Relaxed structures: amorphous Zr50Si37Ti13 oxide

A learned potential made each cell by melting and quenching, and DFT then relaxed it at 0 K.

A cell of the glass, with its volume free (O66Si12Ti4Zr17), relaxed in r2SCAN+rVV10:
99
Lattice="10.8818 0 0 0 10.8818 0 0 0 10.8818" pbc="T T T"
O 7.117 5.863 0.253
Zr 9.63 1.06 0.353
O 3.605 2.694 0.36
Zr 6.848 3.922 0.646
Zr 1.619 2.306 0.847
O 9.986 5.392 0.881
Zr 8.58 7.195 0.997
O 10.48 2.933 1.201
Si 2.343 7.289 1.441
O 6.193 7.998 1.53
O 2.195 8.871 1.577
O 0.512 0.716 1.674
O 3.927 6.865 1.683
O 6.143 2.179 1.762
O 5.163 4.505 1.845
O 6.27 10.526 1.8
O 8.559 0.948 1.973
Si 9.795 4.164 1.963
O 8.964 8.892 1.978
O 3.026 0.972 2.056
Si 7.021 0.938 2.379
Zr 4.181 2.58 2.436
O 8.214 4.043 2.356
O 2.152 3.424 2.528
O 1.49 6.433 2.512
Si 5.949 9.174 2.61
Si 4.703 5.82 2.687
Zr 1.726 10.409 2.7
O 8.843 6.577 3.008
O 10.453 4.438 3.444
O 4.561 9.418 3.448
O 5.884 6.449 3.559
Zr 1.583 4.927 3.778
O 3.675 5.194 3.785
O 7.001 8.876 3.844
Zr 9.062 8.483 3.865
O 0.302 8.861 3.892
O 6.897 0.977 3.985
O 4.766 2.706 4.368
Zr 8.48 5.121 4.474
O 2.399 10.819 4.555
O 2.721 8.202 4.805
Si 1.141 8.094 5.064
Ti 3.73 9.737 5.125
O 6.659 4.401 5.179
O 0.75 6.496 5.186
Zr 6.214 7.479 5.246
O 8.829 2.91 5.349
Zr 6.818 2.28 5.416
O 8.139 7.003 5.373
O 9.004 9.902 5.472
O 2.256 4.306 5.704
Zr 4.379 4.279 5.677
O 4.6 6.364 5.995
O 5.366 9.074 6.026
O 9.699 5.042 6.226
O 0.7 8.726 6.505
O 4.13 0.294 6.586
Si 9.436 3.499 6.769
O 7.421 1.018 6.936
O 5.299 2.641 6.873
Zr 0.892 5.361 6.968
Ti 8.707 10.556 7.022
O 0.132 3.232 7.244
O 3.166 8.953 7.35
Si 4.275 1.548 7.586
Si 4.101 6.384 7.59
O 1.61 0.078 7.714
O 10.006 0.857 7.652
O 2.474 6.404 7.694
Si 1.649 9.344 7.672
O 4.349 4.755 7.761
O 8.297 3.32 7.888
O 7.101 9.544 7.948
Zr 4.979 9.63 8.069
Ti 0.719 1.569 8.161
O 3.003 2.363 8.207
O 5.201 7.344 8.296
O 9.39 9.183 8.611
O 5.249 0.842 8.731
O 0.045 5.67 8.738
Zr 7.107 2.029 8.935
O 1.103 8.796 9.084
Si 7.918 9.51 9.353
Zr 3.711 3.988 9.691
O 7.969 0.199 9.838
O 5.819 3.344 9.824
Si 10.558 8.892 9.798
O 0.537 1.667 9.948
O 4.783 9.148 10.003
O 4.333 5.733 10.226
O 7.515 8.286 10.275
O 1.663 4.181 10.426
Ti 0.532 5.694 10.439
O 8.197 2.618 10.595
Zr 5.468 7.382 10.554
O 10.176 7.515 10.558
O 1.883 6.833 10.844
O 10.317 10.123 10.76

A cell of the glass, with its volume free (O66Si12Ti5Zr16), relaxed in r2SCAN+rVV10:
99
Lattice="10.7494 0 0 0 10.7494 0 0 0 10.7494" pbc="T T T"
O 4.029 7.576 0.017
O 3.171 2.461 0.462
O 0.691 2.988 0.713
O 8.557 7.366 0.667
Zr 10.25 1.053 0.766
O 5.916 2.006 0.842
O 0.969 7.241 0.784
O 9.409 5.079 0.906
Ti 8.148 9.116 0.874
Si 4.556 2.753 1.239
Zr 0.601 5.03 1.214
O 6.371 9.119 1.152
O 4.732 4.382 1.252
O 6.957 5.562 1.715
O 1.314 0.519 1.87
Zr 4.694 8.468 1.988
O 8.921 10.663 2.024
Si 1.037 7.77 2.317
O 3.818 10.163 2.281
Zr 1.948 2.377 2.387
Si 5.525 5.184 2.405
O 10.202 2.187 2.589
Zr 8.647 6.339 2.621
O 4.164 2.351 2.784
O 2.539 8.027 2.809
O 1.51 4.324 2.91
O 0.169 6.508 2.9
O 4.866 6.568 2.929
O 8.455 8.389 2.9
O 0.334 9.116 2.933
O 7.622 2.781 3.028
Si 9.159 2.976 3.522
Ti 9.396 9.774 3.519
Zr 2.23 10.155 3.469
O 9.521 4.593 3.624
O 5.63 4.412 3.835
O 6.195 0.552 3.859
Ti 6.056 2.425 3.876
O 5.626 8.683 4.009
O 1.844 1.363 4.213
O 7.594 6.433 4.327
Si 5.465 10.154 4.683
Zr 0.492 5.296 4.773
O 3.84 10.427 4.855
O 9.4 2.472 5.019
Zr 5.695 6.511 5.07
O 10.136 7.194 5.225
O 9.476 10.419 5.192
O 1.504 3.77 5.488
O 1.706 9.399 5.523
O 6.569 2.482 5.559
Ti 2.012 2.161 5.864
O 3.844 2.496 6.008
O 1.792 6.398 6.006
O 4.109 7.63 5.973
O 7.165 4.926 6.317
O 4.108 5.207 6.347
Zr 8.421 6.563 6.364
O 5.679 10.186 6.351
O 10.117 5.051 6.549
O 6.698 7.495 6.491
Zr 9.509 1.311 6.561
Zr 0.531 8.17 6.618
Zr 3.544 9.543 6.716
Si 7 3.409 6.846
Si 3.21 6.595 6.876
O 0.67 1.605 6.971
Si 4.173 3.686 7.068
O 8.258 2.66 7.502
O 9.356 8.052 7.555
O 5.621 3.468 7.73
O 2.374 8.028 7.669
O 8.421 10.653 7.749
O 2.781 0.086 8.044
O 0.307 9.848 8.06
O 2.995 3.556 8.161
Si 10.338 5.178 8.165
Zr 6.471 10.232 8.294
O 3.794 6.409 8.52
O 0.582 6.47 8.479
O 8.835 5.662 8.604
O 4.931 8.817 8.554
Ti 9.274 9.411 8.81
O 0.096 3.842 8.867
Si 1.526 10.451 9.032
O 6.327 1.155 9.248
Si 4.899 7.384 9.371
Zr 1.774 3.09 9.65
O 6.264 6.628 9.619
O 7.585 9.138 9.585
O 0.972 1.046 9.791
Zr 2.058 7.205 9.763
O 1.878 9.216 10.006
O 7.094 3.729 10.054
Zr 7.773 5.537 10.349
Si 7.018 2.149 10.365
O 1.943 5.103 10.45
O 9.789 9.862 10.565
O 8.515 1.654 10.725

A cell of the glass, with its volume free (O68Si13Ti4Zr17), relaxed in r2SCAN+rVV10:
102
Lattice="11.1435 0 0 0 11.1435 0 0 0 11.1435" pbc="T T T"
Zr 1.036 2.971 0.266
O 8.418 4.895 0.37
Ti 3.083 6.851 0.675
O 11.074 1.425 0.786
O 1.418 8.029 0.785
Zr 9.558 0.205 0.867
O 10.931 4.39 0.86
Ti 6.678 5.461 1.03
O 9.934 7.053 0.963
O 2.335 5.358 1.069
Si 9.783 5.428 1.146
O 2.908 10.307 1.08
O 5.315 1.188 1.177
O 5.782 8.891 1.22
O 4.746 6.195 1.44
O 7.87 1.241 1.51
Zr 3.401 1.013 1.603
O 2.375 2.785 1.836
Si 2.15 9.101 1.784
O 9.399 9.631 1.845
O 6.029 3.94 1.877
Zr 3.901 4.188 2.019
O 7.19 6.687 2.24
O 3.27 8.012 2.305
Zr 5.39 7.781 2.738
Zr 6.68 2.194 2.804
O 9.491 5.456 2.766
Zr 8.945 7.971 2.752
O 1.055 9.688 2.798
O 4.481 2.333 3.195
O 8.187 3.276 3.603
O 7.183 8.755 3.688
O 2.852 0.192 3.768
O 0.337 0.924 3.814
O 10.858 3.477 3.885
Si 9.435 4.263 3.905
O 3.821 4.998 3.86
Si 1.308 10.759 4.003
O 6.463 1.022 4.435
O 9.939 8.14 4.38
Si 0.438 2.3 4.713
O 5.02 8.139 4.718
Zr 3.778 1.678 5.045
O 2.008 2.531 5.054
O 5.942 5.58 5.241
Si 6.482 8.634 5.174
Si 4.46 4.939 5.339
O 9.244 5.11 5.254
O 8.725 10.806 5.319
O 0.9 10.014 5.355
Si 7.273 0.279 5.624
O 4.774 3.374 5.84
Zr 10.16 9.438 5.9
O 6.275 10.089 5.924
O 10.77 2.116 6.111
O 7.49 7.797 6.117
Zr 7.64 5.6 6.249
O 3.477 5.557 6.455
O 4.301 0.907 6.832
O 6.971 1.105 6.996
O 7.426 3.877 7.262
O 10.613 10.877 7.383
Si 11.057 1.316 7.484
O 1.075 5.514 7.601
O 9.808 8.373 7.602
Zr 5.756 2.719 7.681
Si 2.606 6.074 7.707
O 1.474 1.309 7.84
O 2.829 7.682 7.79
O 7.812 6.321 8.129
O 7.955 10.194 8.094
Zr 5.783 10.522 8.06
Ti 8.063 8.187 8.187
O 6.019 8.498 8.37
O 3.706 3.028 8.529
O 10.042 1.617 8.709
O 5.562 4.58 8.7
O 3.674 10.11 8.667
O 9.764 4.605 8.769
Zr 3.103 1.077 8.864
Si 0.179 5.019 8.913
Ti 9.428 10.966 8.927
O 5.282 1.164 9.098
Si 2.929 8.691 9.068
O 3.165 5.559 9.175
Zr 7.817 4.644 9.308
Si 4.152 4.305 9.48
O 1.419 8.972 9.53
O 0.99 3.781 9.589
O 7.063 2.834 9.784
O 0.153 6.388 9.82
O 8.161 8.225 10
O 6.171 10.345 10.138
O 8.455 0.546 10.348
O 3.819 7.975 10.306
O 10.316 10.126 10.344
O 6.446 6.167 10.54
Zr 10.999 8.168 10.51
Zr 6.11 8.323 10.451
Zr 6.591 1.134 10.752
O 2.634 1.435 10.777
O 4.226 3.943 11.034

A cell of the glass, with its volume free (O66Si12Ti4Zr17), relaxed in r2SCAN+rVV10:
99
Lattice="10.8634 0 0 0 10.8634 0 0 0 10.8634" pbc="T T T"
O 0.104 0.358 0.143
O 7.987 0.484 0.108
O 5.37 1.146 0.086
O 5.232 6.278 0.346
O 7.602 7.394 0.265
Zr 1.878 4.321 0.359
Si 6.462 0.06 0.53
Ti 1.915 0.583 0.506
O 3.829 3.361 0.568
O 2.468 9.724 0.618
O 10.794 4.467 0.907
O 1.399 2.35 1.059
Zr 10.242 2.255 1.315
Si 6.477 6.719 1.256
O 0.926 7.412 1.452
O 6.112 2.881 1.802
Si 4.475 2.704 1.934
O 7.045 5.433 2.015
O 6.331 10.533 2.118
O 3.703 1.282 2.189
O 8.788 3.607 2.173
O 6.109 7.867 2.305
O 10.113 9.282 2.316
Si 7.216 3.892 2.435
O 9.498 0.936 2.598
O 1.822 5.002 2.557
Si 0.109 7.969 2.726
O 1.189 0.189 2.846
Zr 10.538 4.945 2.816
Si 5.911 9.266 3.04
O 4.056 3.731 3.138
Si 10.473 10.644 3.134
O 9.973 6.781 3.211
O 0.252 2.986 3.323
O 3.964 6.454 3.282
Si 3.177 5.054 3.442
O 4.372 9.342 3.605
Zr 3.129 0.088 3.766
O 6.956 3.758 4.006
O 1.079 8.395 3.973
O 6.891 9.188 4.345
O 10.133 10.331 4.738
O 4.418 1.077 4.88
Ti 0.339 3.029 5.114
O 10.601 4.806 5.148
O 2.957 5.152 5.08
Zr 4.143 6.995 5.212
Si 6.412 4.378 5.342
O 6.042 5.989 5.306
O 1.933 0.066 5.509
O 9.914 2.018 5.664
Zr 0.793 9.176 5.808
Si 6.698 9.048 5.945
O 2.737 8.208 6.027
O 5.169 3.602 6.058
Zr 8.808 0.51 6.216
O 7.33 2.094 6.188
O 1.802 2.737 6.19
O 7.708 4.579 6.351
O 5.273 8.399 6.364
Zr 5.427 1.387 6.539
O 6.834 10.56 6.492
O 10.852 7.417 6.585
O 7.857 8.13 6.618
Ti 10.613 5.507 6.892
Zr 3.228 4.222 6.998
O 4.312 6.082 7.238
Zr 6.947 6.311 7.331
O 9.99 9.997 7.301
Zr 2.149 0.912 7.437
O 1.39 5.255 7.378
O 4.171 10.702 7.503
O 3.703 2.241 7.608
Ti 3.501 9.02 7.57
O 1.794 9.738 7.765
Zr 7.732 3.205 7.934
O 9.923 3.788 7.865
O 9.014 6.24 7.958
O 8.618 1.236 8.132
Zr 9.671 8.13 8.123
O 0.362 1.413 8.353
O 6.08 2.148 8.495
O 6.676 4.845 8.685
Si 10.769 2.88 8.937
O 6.228 7.532 8.896
O 3.854 4.275 9.02
O 3.464 8.074 9.15
O 8.329 9.198 9.343
Zr 4.41 6.198 9.422
O 1.207 3.646 9.466
Zr 9.439 0.21 9.617
Zr 4.398 2.306 9.634
O 0.153 8.288 9.563
O 2.721 1.077 9.761
Si 7.042 8.419 9.997
O 9.682 2.469 10.121
O 2.573 6.115 10.515
Zr 1.794 8.049 10.637
O 6.068 9.545 10.593

A cell of the glass, with its volume free (O66Si12Ti5Zr16), relaxed in r2SCAN+rVV10:
99
Lattice="11.3248 0 0 0 11.3248 0 0 0 11.3248" pbc="T T T"
Zr 3.615 9.616 0.047
O 0.575 2.403 0.117
O 4.584 7.85 0.092
O 9.239 8.052 0.108
O 5.358 10.729 0.269
O 4.887 5.133 0.39
O 6.998 1.348 0.494
O 9.897 4.683 0.53
O 1.85 9.157 0.885
Si 4.261 6.549 0.989
Zr 4.856 1.225 1.231
O 9.628 2.203 1.243
O 2.671 6.47 1.225
O 3.167 0.152 1.329
Ti 6.945 10.339 1.383
O 11.168 7.051 1.575
Si 9.632 7.591 1.595
O 7.604 4.011 1.799
Si 9.022 4.824 1.844
O 6.756 8.694 1.924
Ti 1.459 7.631 2.043
O 0.566 0.284 2.125
Zr 0.116 2.268 2.177
O 1.253 3.964 2.177
O 8.695 6.363 2.156
O 8.452 11.182 2.229
O 3.896 3.368 2.317
O 5.074 6.488 2.431
Zr 8.1 1.847 2.518
Zr 5.713 4.389 2.635
O 9.453 8.797 2.631
Ti 2.086 10.401 2.562
O 6.053 2.247 2.676
O 3.564 9.06 2.663
O 5.781 11.047 2.717
Si 2.524 3.673 3.105
O 9.806 4.009 3.119
O 0.712 9.285 3.095
Zr 10.354 10.488 3.066
Zr 5.319 8.535 3.354
O 10.135 1.402 3.683
O 1.699 6.983 3.742
O 1.898 2.266 3.774
O 2.488 11.095 4.226
O 2.862 4.721 4.304
O 6.459 4.687 4.36
O 7.711 1.387 4.605
Zr 5.865 0.529 4.722
O 4.262 1.663 4.687
Si 10.121 4.547 4.653
Si 2.719 1.252 4.792
O 0.352 4.877 4.8
Si 1.709 5.789 4.78
O 9.201 5.811 4.897
O 5.644 7.283 4.935
O 5.696 9.787 4.987
O 9.954 10.523 5.039
Zr 7.3 6.092 5.554
Zr 9.558 1.139 5.663
O 9.885 3.348 5.802
O 7.923 8.101 6.011
O 2.185 1.464 6.282
O 1.869 6.34 6.285
O 11.109 8.077 6.259
Zr 9.483 9.15 6.551
O 5.871 0.4 6.732
Zr 5.702 8.47 6.659
O 11.084 0.913 6.966
O 8.433 11.258 7.035
O 8.147 5.002 7.105
Si 0.737 7.132 7.168
O 3.858 8.802 7.213
Si 1.303 0.61 7.347
O 6.171 6.51 7.348
O 1.684 10.368 7.28
Zr 10.054 4.388 7.75
O 11.071 6.018 7.832
Si 6.954 11.185 7.774
Si 2.558 9.243 8.077
O 6.768 9.58 8.168
O 1.558 7.973 8.279
O 9.571 8.948 8.52
Ti 7.119 5.412 8.627
O 1.759 1.143 8.804
O 0.023 3.37 9.044
O 6.791 0.726 9.138
O 5.909 4.163 9.162
O 8.847 4.244 9.325
O 2.951 4.308 9.544
O 3.069 9.792 9.508
O 7.421 6.81 9.682
Zr 1.79 2.703 9.923
Zr 8.245 8.611 9.855
O 9.081 1.391 10.094
Ti 4.522 4 10.291
Si 7.701 0.687 10.474
Zr 9.984 3.076 10.652
O 4.049 2.342 10.94
O 7.877 10.42 10.903

A cell of the glass, with its volume free (O68Si13Ti4Zr17), relaxed in r2SCAN+rVV10:
102
Lattice="11.0189 0 0 0 11.0189 0 0 0 11.0189" pbc="T T T"
O 1.961 8.291 0.036
O 6.827 0.809 0.104
Zr 1.981 1.408 0.152
Si 9.582 1.803 0.2
Zr 7.548 4.446 0.2
O 0.125 1.92 0.302
O 9.419 7.297 0.274
O 4.723 7.692 0.371
O 8.799 3.053 0.807
O 3.496 2.849 0.907
O 7.444 9.065 0.855
O 3.17 5.572 0.981
Si 2.452 4.133 1.113
O 9.313 0.516 1.165
O 7.188 6.339 1.155
Si 8.205 7.64 1.231
O 0.145 9.601 1.311
Zr 5.305 1.863 1.387
O 6.021 3.737 1.532
Zr 5.112 6.066 1.465
Ti 7.634 10.906 1.656
O 5.572 10.38 1.846
O 1.829 0.748 2.093
O 1.64 3.794 2.43
O 6.927 1.206 2.692
O 8.6 7.695 2.798
Zr 10.932 10.918 2.755
O 4.267 1.441 3.117
O 8.854 10.253 3.15
O 5.005 6.964 3.229
Zr 2.266 2.281 3.644
O 0.16 1.76 3.67
Zr 5.537 0.042 3.867
Si 8.429 8.862 3.897
O 6.83 9.172 4.199
O 0.331 9.741 4.296
O 3.508 3.769 4.385
O 10.351 4.686 4.525
O 8.774 1.856 4.822
Ti 10.294 2.905 4.844
Zr 5.602 7.675 4.952
O 4.251 10.006 4.979
O 6.948 3.664 5.146
O 7.201 6.438 5.171
O 9.308 8.474 5.18
O 2.331 0.867 5.294
O 6.27 1.062 5.406
O 1.203 3.195 5.535
Si 7.418 2.155 5.629
Si 10.862 8.863 5.581
Si 3.608 4.617 5.726
O 5.019 5.478 5.678
Si 6.613 5.09 5.791
O 0.678 7.405 5.864
Si 3.027 10.541 5.904
O 2.442 5.809 5.966
Zr 0.3 5.13 6.216
O 2.103 9.25 6.171
O 4.044 7.806 6.316
Si 2.338 7.585 6.501
O 9.963 3.409 6.662
O 6.512 8.674 6.931
O 3.759 3.659 7.041
O 10.664 9.648 6.977
Zr 1.98 2.11 7.177
O 3.428 0.251 7.337
O 7.697 2.223 7.253
O 6.897 4.92 7.409
O 10.007 5.719 7.614
O 0.407 1.119 7.686
O 1.111 3.957 8.047
Zr 8.719 4.105 8.079
O 2.236 7.431 8.101
Ti 4.997 8.213 8.057
Si 7.595 8.912 8.172
O 8.754 7.842 8.251
O 8.25 10.427 8.327
O 4.86 6.552 8.519
Zr 10.43 10.702 8.571
Zr 5.163 4.389 8.748
O 5.205 2.241 8.923
Ti 4.125 0.765 9.035
Zr 7.161 1.23 9.02
O 5.722 10.808 8.97
O 2.622 1.909 9.189
Si 1.637 4.606 9.415
O 3.224 4.949 9.357
Zr 10.051 6.889 9.427
O 6.532 8.533 9.384
O 3.967 8.998 9.353
O 7.278 3.341 9.5
O 9.223 1.394 9.658
O 10.741 8.91 9.71
O 0.953 6.037 9.784
O 9.001 5.129 9.854
Zr 3.035 7.091 9.949
O 1.183 10.766 10.14
O 5.642 5.095 10.495
O 1.511 3.791 10.823
O 4.047 0.389 10.911
Si 0.785 9.347 10.892
Zr 5.426 9.579 10.89
